Relaxed structures from a DFT study of these cases:
- an O vacancy with added N near the interface of amorphous HfO2 on monolayer WSe2
- an O vacancy near the interface of amorphous HfO2 on monolayer WSe2

They can include metastable forms and reference structures, such as a clean host or a free molecule. Learned potentials proposed many of the starting structures, and made any amorphous part.

A periodic cell (H8Hf50NO103Se32W16, charge +1), relaxed in r2SCAN+rVV10:
210
Lattice="13.1978 0 0 0 11.4296 0 0 0 20.1295" pbc="T T T"
Se 8.632 0.647 1.542
Se 6.949 3.494 1.517
Se 10.292 3.491 1.545
Se 5.254 6.363 1.538
Se 8.619 6.386 1.515
Se 6.978 9.25 1.546
Se 1.977 0.637 1.607
Se 11.918 0.649 1.585
Se 5.284 0.668 1.577
Se 0.35 3.494 1.575
Se 3.612 3.468 1.589
Se 1.982 6.368 1.586
Se 11.925 6.357 1.565
Se 0.351 9.222 1.583
Se 10.283 9.236 1.562
Se 3.61 9.261 1.593
W 11.902 2.55 3.249
W 5.305 2.574 3.228
W 8.618 2.559 3.192
W 0.337 5.4 3.242
W 3.624 5.393 3.219
W 6.957 5.414 3.158
W 10.261 5.406 3.196
W 5.295 8.296 3.184
W 8.618 8.283 3.201
W 11.905 8.258 3.24
W 6.971 11.149 3.213
W 10.261 11.132 3.239
W 1.978 2.537 3.268
W 1.996 8.275 3.255
W 0.345 11.114 3.274
W 3.645 11.137 3.265
Se 6.988 3.535 4.838
Se 5.304 6.372 4.802
Se 8.594 6.358 4.831
Se 1.997 0.636 4.945
Se 5.333 0.678 4.904
Se 8.606 0.672 4.889
Se 11.89 0.652 4.927
Se 0.331 3.512 4.927
Se 3.638 3.503 4.901
Se 10.235 3.519 4.882
Se 1.981 6.355 4.887
Se 11.879 6.351 4.905
Se 0.344 9.202 4.931
Se 3.672 9.214 4.909
Se 6.956 9.228 4.861
Se 10.247 9.217 4.9
H 5.764 6.701 6.985
H 2.641 5.783 7.197
O 5.454 3.407 7.279
H 8.509 6.799 7.343
H 0.305 0.347 7.548
O 3.419 6.141 7.652
O 0.948 2.061 7.758
O 11.035 2.465 7.839
O 6.037 6.333 7.842
O 0.054 10.86 7.757
O 8.434 7.5 8.006
O 2.786 9.41 8.176
O 4.025 0.996 8.326
Hf 5.916 1.814 8.3
N 8.063 1.401 8.435
O 13.187 5.045 8.488
Hf 12.746 3.179 8.613
Hf 4.836 4.753 8.617
O 1.036 7.692 8.553
O 6.003 11.036 8.693
O 11.921 8.587 8.93
O 3.022 3.863 9.05
Hf 2.382 1.905 9.085
O 10.741 6.261 9.062
Hf 2.979 7.556 9.116
Hf 0.629 9.661 9.138
Hf 4.068 10.484 9.23
Hf 10.034 8.087 9.313
O 4.999 8.524 9.296
Hf 10 2.08 9.373
Hf 6.79 7.447 9.421
O 8.822 3.82 9.618
Hf 12.799 6.665 9.586
O 8.155 9.071 9.735
Hf 7.729 11.011 9.674
O 5.497 3.14 9.785
O 2.105 11.413 9.806
O 7.514 1.653 9.892
O 9.683 0.049 10.134
O 0.846 2.902 10.242
O 6.516 5.511 10.158
O 4.092 6.068 10.175
O 11.797 1.318 10.32
O 11.352 3.637 10.34
O 1.648 6.263 10.61
O 2.281 9.058 10.624
Hf 9.998 5.164 10.693
O 8.886 6.982 10.814
Hf 7.171 3.585 10.873
O 13.079 10.576 10.947
Hf 2.356 4.359 10.993
O 3.217 2.178 11.112
O 13.145 8.053 11.207
O 10.478 9.009 11.199
O 4.401 10.81 11.282
O 11.658 6.072 11.431
O 6.41 7.873 11.531
Hf 11.195 11.101 11.46
O 7.19 10.548 11.605
Hf 12.665 2.629 11.829
Hf 1.722 11.017 11.824
Hf 5.189 6.122 11.894
O 6.487 1.884 12.15
O 8.809 4.266 12.098
Hf 1.726 7.756 12.14
Hf 8.489 8.73 12.061
Hf 4.489 1.34 12.358
O 0.875 4.245 12.368
O 3.723 4.752 12.386
O 3.854 7.836 12.41
O 6.274 4.49 12.524
Hf 5.287 9.387 12.573
O 0.796 1.246 12.666
Hf 11.712 7.677 12.681
O 11.299 1.227 12.803
O 9.384 10.671 12.963
Hf 7.657 0.434 13.232
O 1.408 9.518 13.173
O 3.033 0.207 13.284
O 11.783 3.711 13.342
O 9.738 8.046 13.514
O 0.44 7.127 13.62
O 11.915 9.564 13.644
O 5.635 11.319 13.604
O 8.602 2.173 13.72
O 7.143 8.96 13.665
O 3.775 2.495 13.94
Hf 7.841 4.169 13.902
Hf 0.043 5.058 14.128
O 7.966 6.182 14.092
O 11.439 6.194 14.148
O 5.215 6.332 14.058
Hf 10.549 2.405 14.29
Hf 1.945 1.548 14.446
Hf 4.29 4.386 14.423
O 2.663 5.618 14.593
O 4.788 9.019 14.598
O 0.724 3.129 14.815
Hf 10.252 10.044 14.842
O 6.239 3.817 15.044
Hf 0.367 9.431 15.047
O 9.588 4.222 15.111
Hf 6.639 7.545 15.074
Hf 9.742 6.472 15.157
O 7.69 11.314 15.167
O 10.2 0.666 15.346
Hf 3.486 7.296 15.282
O 1.28 11.26 15.415
Hf 5.597 10.727 15.576
O 2.059 8.61 15.798
O 10.221 8.325 15.946
O 11.978 10.353 16.005
O 11.52 2.593 16.119
O 13.147 5.183 16.144
O 7.961 6.889 16.424
O 5.2 7.108 16.4
O 2.325 2.091 16.459
O 4.24 4.014 16.521
O 6.647 9.345 16.595
O 6.071 1.125 16.655
O 4.01 11.066 16.819
O 8.145 2.838 16.864
Hf 0.264 3.216 16.88
O 12.888 8.024 16.863
Hf 8.326 0.765 16.977
Hf 6.209 3.385 17.059
O 10.181 5.803 17.078
O 2.949 6.59 17.089
O 9.644 10.575 17.15
Hf 11.421 0.572 17.167
Hf 10.103 3.71 17.29
Hf 1.963 0.159 17.406
O 0.11 1.193 17.591
Hf 10.816 8.879 17.822
Hf 12.394 6.112 17.914
Hf 1.683 8.019 17.854
O 9.979 1.67 18.025
O 6.476 5.141 18.004
Hf 3.229 3.135 18.082
O 11.914 4.091 18.169
Hf 4.749 6.474 18.228
O 1.431 3.788 18.346
Hf 8.185 6.426 18.311
O 1.396 9.968 18.317
Hf 5.092 0.512 18.442
O 7.33 0.039 18.561
O 8.87 8.37 18.597
Hf 7.072 9.415 18.561
O 5.244 2.594 18.653
O 11.769 10.523 18.702
O 3.126 1.146 18.782
O 9.007 4.562 18.93
O 0.809 6.617 18.895
O 11.242 7.351 18.936
O 6.468 7.481 18.904
O 3.617 8.086 18.92
H 12.714 10.402 18.92
O 3.641 4.974 19.143
H 4.115 8.918 19.155
O 5.256 10.089 19.154
H 2.724 5.296 19.259
H 8.489 3.989 19.513

A periodic cell (H8Hf50NO103Se32W16, net moment 1 μB), relaxed in r2SCAN+rVV10:
210
Lattice="13.1978 0 0 0 11.4296 0 0 0 20.1295" pbc="T T T"
Se 6.96 3.427 1.54
Se 8.627 6.317 1.535
Se 1.994 0.563 1.622
Se 5.3 0.599 1.606
Se 8.641 0.572 1.559
Se 11.928 0.577 1.599
Se 0.359 3.428 1.587
Se 3.629 3.404 1.6
Se 10.298 3.423 1.558
Se 2.001 6.304 1.611
Se 5.272 6.296 1.56
Se 11.94 6.282 1.589
Se 0.365 9.154 1.601
Se 3.627 9.194 1.617
Se 6.988 9.181 1.568
Se 10.293 9.166 1.579
W 5.316 2.509 3.248
W 8.631 2.484 3.208
W 3.64 5.326 3.239
W 6.97 5.346 3.185
W 10.269 5.335 3.214
W 5.31 8.225 3.209
W 8.631 8.213 3.223
W 6.989 11.079 3.239
W 1.989 2.47 3.274
W 11.91 2.481 3.261
W 0.354 5.33 3.262
W 2.01 8.209 3.277
W 11.916 8.189 3.254
W 0.356 11.048 3.291
W 3.659 11.07 3.291
W 10.272 11.061 3.259
Se 5.316 6.299 4.829
Se 5.353 0.615 4.932
Se 8.625 0.603 4.915
Se 11.899 0.585 4.944
Se 0.342 3.44 4.937
Se 3.64 3.433 4.912
Se 10.247 3.447 4.898
Se 7.006 3.46 4.857
Se 1.997 6.287 4.91
Se 8.61 6.291 4.859
Se 11.892 6.282 4.921
Se 0.352 9.138 4.949
Se 3.686 9.145 4.932
Se 10.263 9.146 4.921
Se 6.972 9.156 4.888
Se 2.005 0.575 4.96
H 5.685 6.746 7.043
O 5.375 3.468 7.234
H 2.723 5.735 7.167
H 0.434 0.488 7.454
H 8.467 6.764 7.475
O 0.185 10.989 7.602
O 3.423 6.082 7.736
O 1.012 2.203 7.795
O 11.144 2.536 7.84
O 6.007 6.359 7.869
Hf 5.96 1.753 8.041
O 8.345 7.503 8.082
O 2.875 9.43 8.117
O 4.044 0.972 8.208
N 8.088 1.468 8.231
O 9.278 10.256 8.239
O 1.01 7.804 8.519
O 13.089 5.191 8.575
Hf 12.778 3.306 8.651
Hf 4.958 4.729 8.693
O 11.959 8.828 8.878
O 6.103 11.165 8.896
Hf 9.939 8.604 9.048
Hf 0.66 9.807 9.04
Hf 2.469 1.924 9.073
O 10.66 6.557 9.061
Hf 2.951 7.607 9.083
Hf 4.145 10.5 9.231
Hf 9.867 2.168 9.261
O 3.21 3.808 9.25
O 4.979 8.54 9.319
Hf 6.774 7.447 9.491
O 8.851 3.945 9.551
Hf 12.642 6.9 9.552
Hf 8.025 11.126 9.563
O 5.797 2.903 9.657
O 2.119 11.412 9.65
O 7.989 9.033 9.955
O 6.416 5.444 10.135
O 10.275 0.331 10.156
O 3.993 6.075 10.244
O 0.932 3.009 10.294
O 11.484 3.188 10.387
Hf 9.852 5.404 10.606
O 1.576 6.424 10.613
O 2.242 9.134 10.561
O 8.198 1.559 10.715
Hf 7.307 3.399 10.929
O 13.106 10.917 10.861
Hf 2.338 4.597 10.96
O 8.634 6.9 10.962
O 3.146 1.778 11.121
O 10.361 9.036 11.124
O 13.008 8.181 11.219
O 4.308 10.743 11.32
O 11.594 6.05 11.405
O 6.255 7.825 11.6
O 7.208 10.519 11.634
Hf 11.232 10.943 11.653
Hf 1.841 11.268 11.713
Hf 5.191 6.042 11.903
Hf 12.818 2.85 11.964
Hf 8.397 8.729 12.044
O 8.915 4.261 12.096
Hf 1.666 7.931 12.089
O 6.38 1.987 12.357
O 0.916 4.45 12.427
O 3.735 4.637 12.387
Hf 4.496 1.294 12.455
O 6.376 4.503 12.473
O 3.707 7.845 12.523
O 11.404 1.353 12.632
Hf 5.226 9.353 12.59
O 0.883 1.401 12.726
Hf 11.653 7.647 12.691
O 1.36 9.747 13.035
O 9.42 10.691 12.962
Hf 7.671 0.483 13.087
O 3.05 0.199 13.389
O 11.936 3.776 13.512
O 9.749 8.045 13.52
O 11.853 9.654 13.489
O 5.66 11.275 13.578
O 8.648 2.188 13.746
O 0.426 7.362 13.677
O 7.098 8.898 13.704
Hf 7.863 4.145 13.872
O 3.789 2.499 14
O 5.164 6.29 14.048
O 7.985 6.154 14.112
Hf 10.604 2.406 14.224
O 11.52 6.226 14.207
Hf 0.2 5.182 14.293
Hf 1.989 1.573 14.509
Hf 4.231 4.396 14.482
O 2.552 5.643 14.573
O 4.729 9.022 14.621
Hf 0.408 9.532 14.824
Hf 10.19 10.006 14.848
O 0.864 3.24 14.914
O 6.214 3.866 15.035
O 9.631 4.205 15.109
Hf 6.633 7.48 15.077
O 7.751 11.289 15.086
O 10.324 0.642 15.234
Hf 9.767 6.433 15.168
Hf 3.425 7.344 15.238
O 1.294 11.28 15.417
Hf 5.654 10.698 15.534
O 1.91 8.582 15.775
O 12.017 10.259 15.915
O 10.215 8.272 15.961
O 11.561 2.571 16.094
O 13.159 5.209 16.297
O 7.957 6.835 16.436
O 5.14 7.087 16.365
O 2.367 2.047 16.524
O 6.09 1.091 16.603
O 4.207 4.024 16.556
O 6.66 9.293 16.569
O 8.139 2.803 16.84
O 4.035 11.028 16.796
Hf 8.335 0.719 16.914
Hf 0.256 3.2 16.943
Hf 6.208 3.363 17.025
O 9.687 10.531 17.029
Hf 11.453 0.509 17.075
O 10.179 5.758 17.1
O 2.888 6.606 17.05
Hf 10.1 3.656 17.248
O 12.735 7.909 17.151
Hf 1.981 0.098 17.417
O 0.126 1.137 17.576
Hf 10.841 8.774 17.837
O 9.992 1.594 17.937
Hf 1.582 7.956 17.869
O 6.462 5.102 17.992
Hf 3.232 3.081 18.131
Hf 12.337 6.038 18.121
O 11.878 3.992 18.22
Hf 4.711 6.438 18.188
Hf 8.188 6.381 18.316
O 1.404 9.913 18.338
Hf 5.103 0.46 18.399
O 1.422 3.688 18.442
Hf 7.045 9.355 18.539
O 7.347 11.407 18.493
O 5.255 2.541 18.624
O 8.836 8.347 18.583
O 11.755 10.471 18.648
O 3.148 1.072 18.806
O 8.991 4.495 18.912
O 6.433 7.428 18.885
O 3.576 8.021 18.927
H 12.697 10.364 18.884
O 0.822 6.539 19.005
O 3.614 4.959 19.143
O 11.088 7.248 19.065
H 4.055 8.851 19.177
O 5.253 10.063 19.164
H 2.696 5.277 19.274
H 8.458 3.915 19.473

A periodic cell (H8Hf50NO103Se32W16, charge -1), relaxed in r2SCAN+rVV10:
210
Lattice="13.1978 0 0 0 11.4296 0 0 0 20.1295" pbc="T T T"
Se 8.713 6.416 1.539
Se 2.095 0.67 1.627
Se 5.389 0.699 1.618
Se 8.723 0.683 1.556
Se 12.026 0.687 1.591
Se 0.458 3.529 1.586
Se 3.728 3.504 1.615
Se 7.046 3.528 1.557
Se 10.386 3.527 1.565
Se 2.095 6.403 1.603
Se 5.363 6.397 1.574
Se 12.026 6.379 1.573
Se 0.468 9.258 1.587
Se 3.728 9.298 1.622
Se 7.072 9.286 1.568
Se 10.38 9.265 1.56
W 8.722 2.589 3.219
W 3.731 5.428 3.249
W 7.065 5.449 3.199
W 10.359 5.443 3.217
W 5.404 8.329 3.222
W 8.72 8.314 3.216
W 12.015 8.289 3.232
W 7.081 11.18 3.245
W 10.366 11.165 3.237
W 2.083 2.573 3.283
W 5.408 2.608 3.268
W 12.007 2.588 3.26
W 0.444 5.433 3.255
W 2.104 8.311 3.272
W 0.45 11.15 3.283
W 3.75 11.17 3.302
Se 5.41 6.405 4.847
Se 5.443 0.71 4.945
Se 8.729 0.699 4.909
Se 11.99 0.686 4.933
Se 0.435 3.547 4.942
Se 3.732 3.538 4.927
Se 7.095 3.567 4.882
Se 10.344 3.555 4.905
Se 2.08 6.393 4.908
Se 8.706 6.404 4.875
Se 11.986 6.391 4.913
Se 0.442 9.237 4.938
Se 3.773 9.245 4.942
Se 10.369 9.246 4.886
Se 7.072 9.258 4.893
Se 2.088 0.674 4.968
H 6.064 6.411 7.01
H 2.886 5.678 7.119
O 5.418 3.393 7.27
H 0.209 0.321 7.616
H 10.22 10.397 7.629
O 3.556 6.058 7.701
O 0.82 2.062 7.811
O 13.127 10.832 7.779
O 10.859 2.457 7.904
O 6.287 6.136 7.915
O 9.454 9.85 7.855
Hf 5.956 1.642 8.12
O 3.892 0.959 8.245
O 2.612 9.398 8.166
N 7.945 1.243 8.372
O 12.944 4.975 8.531
O 0.949 7.587 8.57
Hf 12.525 3.077 8.719
Hf 4.981 4.596 8.748
O 5.896 11.035 8.782
O 10.479 6.408 8.89
O 11.874 8.59 8.896
O 7.768 8.707 9.021
Hf 2.316 1.906 9.069
Hf 2.928 7.503 9.069
Hf 0.568 9.593 9.127
O 3.108 3.842 9.182
Hf 9.917 8.299 9.242
O 4.824 8.588 9.187
Hf 3.94 10.498 9.216
Hf 7.89 10.791 9.195
Hf 9.664 1.958 9.397
Hf 12.557 6.662 9.493
O 8.653 3.772 9.569
Hf 6.413 7.371 9.551
O 5.726 2.837 9.718
O 2.001 0 9.823
O 9.736 11.286 9.967
O 4.376 6.339 10.094
O 11.713 1.382 10.327
O 0.772 2.884 10.292
O 6.462 5.301 10.329
O 11.234 3.734 10.446
Hf 9.769 5.208 10.522
O 1.864 6.221 10.61
O 2.214 9.049 10.619
O 8.683 7.108 10.717
O 12.965 10.525 10.945
Hf 7.225 3.321 11.041
O 3.126 2.129 11.118
Hf 2.237 4.264 11.053
O 13.108 7.936 11.14
O 10.379 9.004 11.146
O 8.565 1.731 11.297
O 11.393 6.184 11.309
O 7.414 10.398 11.321
O 4.324 10.732 11.27
Hf 11.092 11.151 11.417
O 6.269 7.836 11.59
Hf 12.513 2.677 11.835
Hf 1.576 11.004 11.824
Hf 5.198 5.99 11.954
O 8.724 4.466 12.104
Hf 1.702 7.711 12.099
Hf 8.437 8.688 12.091
O 6.258 1.816 12.159
Hf 4.369 1.215 12.326
O 3.695 4.708 12.336
O 0.754 4.288 12.394
O 3.745 7.788 12.539
Hf 11.675 7.666 12.639
Hf 5.182 9.317 12.589
O 0.721 1.258 12.676
O 6.19 4.315 12.682
O 11.251 1.262 12.837
Hf 7.742 0.533 12.856
O 9.452 10.688 12.921
O 1.307 9.481 13.152
O 2.935 0.132 13.299
O 11.703 3.744 13.405
O 9.729 8.09 13.536
O 5.681 11.222 13.459
O 0.42 7.053 13.57
O 7.092 8.95 13.652
O 11.887 9.52 13.669
O 8.501 2.261 13.869
O 3.735 2.44 13.936
Hf 7.866 4.246 13.947
O 11.406 6.223 14.135
O 5.242 6.33 14.062
O 7.984 6.272 14.088
Hf 13.164 5.051 14.159
Hf 10.483 2.414 14.309
Hf 1.891 1.539 14.423
Hf 4.365 4.3 14.415
O 2.764 5.523 14.626
O 4.779 9.01 14.626
O 0.693 3.135 14.83
Hf 10.203 10.062 14.817
Hf 0.329 9.424 15.033
O 7.761 11.315 15.007
Hf 6.638 7.557 15.087
O 6.305 3.997 15.174
O 9.596 4.29 15.179
Hf 9.74 6.512 15.185
Hf 3.503 7.256 15.243
O 10.183 0.686 15.384
Hf 5.727 10.758 15.434
O 1.243 11.243 15.404
O 2.013 8.534 15.748
O 10.166 8.356 15.959
O 11.936 10.351 16.012
O 11.515 2.616 16.129
O 13.134 5.197 16.181
O 2.295 2.08 16.449
O 5.201 7.097 16.409
O 6.125 1.144 16.542
O 4.263 3.914 16.509
O 7.943 6.837 16.45
O 6.716 9.348 16.526
O 4.062 11.086 16.719
Hf 8.341 0.783 16.83
O 8.168 2.858 16.898
Hf 0.268 3.213 16.892
O 12.847 8.026 16.873
Hf 6.247 3.413 17.113
O 10.208 5.849 17.13
O 2.965 6.586 17.092
Hf 11.419 0.584 17.182
O 9.622 10.583 17.182
Hf 10.116 3.724 17.309
Hf 1.995 0.138 17.354
O 0.119 1.185 17.588
Hf 1.683 8.002 17.819
Hf 10.849 8.897 17.805
Hf 12.376 6.117 17.949
O 9.991 1.689 18.026
Hf 3.245 3.094 18.064
O 6.458 5.148 18.098
O 11.923 4.095 18.209
Hf 4.751 6.506 18.242
Hf 5.127 0.478 18.321
Hf 8.186 6.438 18.336
O 1.41 9.956 18.272
O 1.458 3.77 18.354
O 7.331 0.063 18.453
Hf 7.139 9.449 18.481
O 8.898 8.362 18.608
O 3.154 1.101 18.741
O 5.262 2.537 18.65
O 11.784 10.539 18.715
O 0.824 6.617 18.894
O 6.48 7.528 18.889
O 3.607 8.108 18.932
H 12.735 10.417 18.904
O 9.015 4.577 18.961
O 11.287 7.411 18.983
O 3.671 4.956 19.125
H 4.12 8.939 19.137
O 5.309 10.091 19.113
H 2.744 5.26 19.213
H 8.488 3.994 19.525

A periodic cell (H8Hf50NO103Se32W16, charge +2, net moment 1 μB), relaxed in r2SCAN+rVV10:
210
Lattice="13.1978 0 0 0 11.4296 0 0 0 20.1295" pbc="T T T"
Se 8.629 0.611 1.52
Se 6.949 3.469 1.521
Se 10.3 3.465 1.538
Se 8.616 6.35 1.522
Se 6.977 9.208 1.549
Se 1.991 0.607 1.599
Se 5.291 0.636 1.589
Se 11.927 0.612 1.574
Se 3.625 3.445 1.595
Se 0.359 3.469 1.579
Se 2.009 6.335 1.594
Se 5.266 6.326 1.563
Se 11.941 6.311 1.579
Se 0.357 9.188 1.578
Se 3.625 9.219 1.593
Se 10.285 9.197 1.559
W 8.628 2.519 3.178
W 11.908 2.508 3.243
W 5.315 2.55 3.237
W 3.633 5.358 3.247
W 6.965 5.377 3.182
W 10.258 5.377 3.2
W 8.625 8.246 3.207
W 11.912 8.22 3.237
W 5.307 8.261 3.201
W 6.985 11.111 3.212
W 10.256 11.105 3.225
W 1.981 2.505 3.266
W 0.372 5.378 3.255
W 1.994 8.239 3.255
W 0.363 11.087 3.269
W 3.646 11.096 3.266
Se 7.009 3.487 4.845
Se 5.319 6.333 4.846
Se 2.001 0.606 4.949
Se 5.344 0.641 4.907
Se 8.617 0.642 4.878
Se 11.892 0.613 4.921
Se 0.335 3.477 4.926
Se 3.64 3.462 4.912
Se 10.241 3.48 4.875
Se 1.999 6.337 4.918
Se 8.605 6.329 4.851
Se 11.89 6.317 4.907
Se 0.346 9.174 4.931
Se 3.67 9.18 4.904
Se 6.968 9.199 4.873
Se 10.256 9.193 4.896
H 5.4 7.153 7.147
O 5.427 3.602 7.237
H 8.417 6.794 7.395
H 0.317 0.297 7.565
H 2.386 5.386 7.581
O 3.211 5.881 7.699
O 0.954 2.104 7.788
O 11.134 2.486 7.789
O 0.07 10.81 7.768
O 3.562 9.197 7.947
O 8.813 0.325 8.009
Hf 5.87 1.83 8.045
O 8.331 7.505 8.046
N 7.938 1.513 8.1
O 5.462 6.873 8.072
O 3.995 0.995 8.187
O 0.067 5.125 8.386
O 1.107 7.83 8.5
Hf 12.767 3.275 8.59
Hf 4.884 4.812 8.679
Hf 3.068 7.583 8.941
O 11.881 8.587 8.88
O 10.767 6.239 9.007
O 6.01 11.282 9.033
Hf 2.414 1.878 9.076
Hf 9.785 1.968 9.067
O 3.221 3.747 9.249
Hf 9.993 8.073 9.312
Hf 0.459 9.693 9.294
Hf 4.106 10.503 9.304
Hf 12.823 6.723 9.501
O 8.845 3.795 9.554
Hf 6.803 7.561 9.568
O 5.79 2.974 9.68
O 2.101 11.342 9.652
O 8.229 9.181 9.823
Hf 7.822 11.235 9.788
O 6.402 5.576 10.017
O 5.19 8.788 9.996
O 10.278 0.177 10.091
O 0.871 2.988 10.252
O 11.434 3.327 10.341
O 3.921 6.057 10.252
O 2.367 9.04 10.369
Hf 10.059 5.079 10.628
O 1.472 6.281 10.655
O 8.924 6.914 10.766
O 8.24 1.457 10.912
Hf 7.329 3.35 10.929
O 13.089 10.941 10.936
Hf 2.372 4.509 10.995
O 13.135 8.258 11.075
O 3.067 1.823 11.153
O 10.499 8.931 11.204
O 11.75 6.061 11.34
O 4.194 10.845 11.406
O 7.127 10.444 11.645
O 6.575 7.699 11.709
Hf 11.191 10.971 11.684
Hf 1.854 11.35 11.769
Hf 12.803 2.855 11.946
Hf 5.202 6.066 11.876
Hf 1.774 7.907 11.992
O 8.986 4.233 12.107
Hf 8.495 8.697 12.106
O 6.356 2.022 12.368
O 3.819 4.603 12.377
O 6.478 4.562 12.375
O 3.817 7.808 12.393
Hf 5.321 9.371 12.399
Hf 4.465 1.349 12.493
O 11.338 1.411 12.546
O 0.982 4.331 12.474
Hf 11.743 7.667 12.618
O 0.826 1.407 12.762
O 9.393 10.651 12.91
O 1.47 9.719 12.961
Hf 7.661 0.512 13.102
O 3.021 0.281 13.449
O 11.924 3.806 13.471
O 0.492 7.326 13.528
O 9.815 8.044 13.527
O 11.907 9.667 13.457
O 5.655 11.303 13.532
O 7.194 8.962 13.735
O 8.618 2.206 13.781
Hf 7.849 4.178 13.873
O 3.766 2.554 14.035
O 5.183 6.286 14.013
O 8.021 6.183 14.07
Hf 10.592 2.441 14.206
O 11.557 6.266 14.167
Hf 0.214 5.205 14.288
Hf 1.968 1.646 14.549
Hf 4.211 4.445 14.505
O 2.549 5.695 14.533
O 4.756 9.016 14.505
Hf 0.449 9.604 14.766
Hf 10.223 9.982 14.843
O 0.825 3.28 14.954
O 6.199 3.889 15.005
Hf 6.636 7.509 15.023
O 10.441 0.618 15.11
O 9.628 4.23 15.091
Hf 9.796 6.442 15.149
O 7.742 11.34 15.074
Hf 3.425 7.397 15.207
O 1.277 11.32 15.404
Hf 5.618 10.697 15.479
O 1.873 8.594 15.742
O 12.044 10.215 15.909
O 10.225 8.268 15.968
O 11.529 2.601 16.078
O 13.134 5.247 16.297
O 5.131 7.126 16.323
O 7.949 6.858 16.393
O 2.378 2.068 16.536
O 6.628 9.324 16.543
O 6.063 1.097 16.583
O 4.196 4.075 16.572
O 8.119 2.816 16.832
O 4.01 11.023 16.763
Hf 8.298 0.723 16.921
O 9.688 10.556 16.947
Hf 11.448 0.519 17.012
Hf 0.215 3.236 16.974
Hf 6.189 3.37 17.006
O 2.878 6.637 17.009
O 10.158 5.769 17.093
Hf 10.073 3.667 17.24
O 12.712 7.906 17.203
Hf 1.97 0.11 17.417
O 0.111 1.154 17.545
Hf 10.832 8.784 17.841
O 9.979 1.586 17.889
Hf 1.565 7.958 17.861
O 6.46 5.113 17.955
Hf 3.219 3.1 18.14
Hf 12.318 6.057 18.146
Hf 4.7 6.439 18.138
O 11.85 4.003 18.225
Hf 8.184 6.399 18.27
O 1.402 9.918 18.327
Hf 5.084 0.464 18.365
O 1.403 3.69 18.464
Hf 7.005 9.354 18.508
O 7.328 11.411 18.491
O 5.243 2.549 18.609
O 8.813 8.377 18.555
O 11.723 10.503 18.625
O 3.137 1.077 18.802
O 8.967 4.511 18.906
O 6.414 7.43 18.859
O 3.564 8.008 18.92
H 12.664 10.4 18.864
O 0.822 6.54 19.016
O 3.597 4.987 19.137
O 11.045 7.253 19.083
H 4.039 8.841 19.159
O 5.228 10.077 19.157
H 2.68 5.312 19.263
H 8.395 3.937 19.431
